Relaxed surfaces of Zn2Ge5N8 (Pmn21)

Miller indices refer to the conventional cell with roughly a = 6.2 Å, b = 11.0 Å, c = 5.1 Å. A slab's termination, or an adsorbate's site, needn't be the most stable one. Unless it was free, the lattice is the bulk crystal's, which may come from another functional.

A (010) slab (10 Ge, 16 N and 4 Zn atoms), relaxed in r2SCAN:
30
Lattice="5.1347 0 0 0 6.2059 0 0 0 23.1122" pbc="T T F"
N 2.057 3.103 7.009
N 2.015 0 7.109
Zn 0.117 0 7.199
Zn 0.148 3.103 7.252
Ge 2.555 1.56 7.919
Ge 2.555 4.646 7.919
N 4.413 1.528 8.05
N 4.413 4.678 8.05
N 1.829 1.659 9.682
N 1.829 4.547 9.682
Ge 5.118 1.549 9.8
Ge 5.118 4.657 9.8
N 4.379 3.103 10.499
Ge 2.522 3.103 10.607
N 4.625 0 10.712
N 2.058 3.103 12.401
Ge 5.089 0 12.505
N 1.812 0 12.614
Ge 2.551 1.554 13.312
Ge 2.551 4.652 13.312
N 4.397 1.444 13.43
N 4.397 4.762 13.43
N 1.846 1.575 15.062
N 1.846 4.631 15.062
Ge 5.122 1.543 15.193
Ge 5.122 4.662 15.193
Zn 2.716 0 15.86
Zn 2.684 3.103 15.913
N 4.582 3.103 16.003
N 4.625 0 16.103
